Relaxed surfaces of MgHf3N4 (Pm-3m)

Miller indices refer to the conventional cell with roughly a = 4.5 Å. A slab's termination, or an adsorbate's site, needn't be the most stable one. Unless it was free, the lattice is the bulk crystal's, which may come from another functional.

A (100) slab (6 Hf, 2 Mg and 8 N atoms), relaxed in RPBE with the first 8 atoms held:
16
Lattice="4.5379 0 0 0 4.5379 0 0 0 21.8069" pbc="T T F"
Mg 0 0 6.256
N 2.269 0 6.275
N 0 2.269 6.275
Hf 2.269 2.269 6.36
N 0 0 8.519
Hf 2.269 0 8.519
Hf 0 2.269 8.519
N 2.269 2.269 8.519
Mg 0 0 10.751
N 2.269 0 10.829
N 0 2.269 10.829
Hf 2.269 2.269 10.753
Hf 2.269 0 12.928
Hf 0 2.269 12.928
N 0 0 13.083
N 2.269 2.269 13.134

A (100) slab (6 Hf, 2 Mg and 8 N atoms), relaxed in RPBE with the first 8 atoms held:
16
Lattice="4.5379 0 0 0 4.5379 0 0 0 21.8069" pbc="T T F"
N 0 0 6.238
N 2.269 2.269 6.164
Hf 2.269 0 6.392
Hf 0 2.269 6.392
Mg 0 0 8.519
N 2.269 0 8.519
N 0 2.269 8.519
Hf 2.269 2.269 8.519
N 0 0 10.735
Hf 2.269 0 10.768
Hf 0 2.269 10.768
N 2.269 2.269 10.866
Mg 0 0 13.037
N 2.269 0 13.03
N 0 2.269 13.03
Hf 2.269 2.269 12.975

A (100) slab with H added as an adsorbate (1 H, 12 Hf, 4 Mg and 16 N atoms), relaxed in RPBE with the first 16 atoms held:
33
Lattice="4.5379 4.5379 0 -4.5379 4.5379 0 0 0 21.8069" pbc="T T F"
Mg 0 0 6.256
N 0 2.269 6.275
N -2.269 4.538 6.275
Mg 0 4.538 6.256
N 2.269 4.538 6.275
N 0 6.807 6.275
Hf -2.269 2.269 6.36
Hf 2.269 2.269 6.36
N 0 0 8.519
N -2.269 2.269 8.519
Hf 0 2.269 8.519
N 2.269 2.269 8.519
Hf -2.269 4.538 8.519
N 0 4.538 8.519
Hf 2.269 4.538 8.519
Hf 0 6.807 8.519
Mg 0 0.018 10.782
Hf -2.213 2.269 10.758
N 0 2.269 10.82
Hf 2.213 2.269 10.758
N -2.269 4.538 10.845
Mg 0 4.52 10.782
N 2.269 4.538 10.845
N 0 6.807 10.831
Hf -2.269 4.538 12.947
Hf 2.269 4.538 12.947
Hf 0 6.807 12.911
N 0 4.553 13.058
N -2.254 6.807 13.101
N 2.254 6.807 13.101
N 0 9.061 13.058
Hf 0 2.268 13.202
H 0 2.271 15.118

A (100) slab with H added as an adsorbate (1 H, 12 Hf, 4 Mg and 16 N atoms), relaxed in RPBE with the first 16 atoms held:
33
Lattice="4.5379 4.5379 0 -4.5379 4.5379 0 0 0 21.8069" pbc="T T F"
N 0 0 6.238
N -2.269 2.269 6.164
N 2.269 2.269 6.164
N 0 4.538 6.238
Hf 0 2.269 6.392
Hf -2.269 4.538 6.392
Hf 2.269 4.538 6.392
Hf 0 6.807 6.392
Mg 0 0 8.519
Hf -2.269 2.269 8.519
N 0 2.269 8.519
Hf 2.269 2.269 8.519
N -2.269 4.538 8.519
Mg 0 4.538 8.519
N 2.269 4.538 8.519
N 0 6.807 8.519
N 0 0 10.735
N 0 4.538 10.735
Hf 0.025 2.269 10.797
Hf 2.269 4.513 10.796
Hf -2.269 4.563 10.797
Hf -0.025 6.807 10.797
N -2.269 2.269 10.882
N 2.269 2.269 10.858
Hf -2.269 2.27 12.991
N -0.014 2.268 13.011
N -2.269 4.523 13.01
N 2.269 4.551 13.011
N 0.014 6.806 13.011
Mg 0 0.001 13.092
Mg 0 4.539 13.092
Hf 2.269 2.272 13.257
H 2.269 2.268 15.155
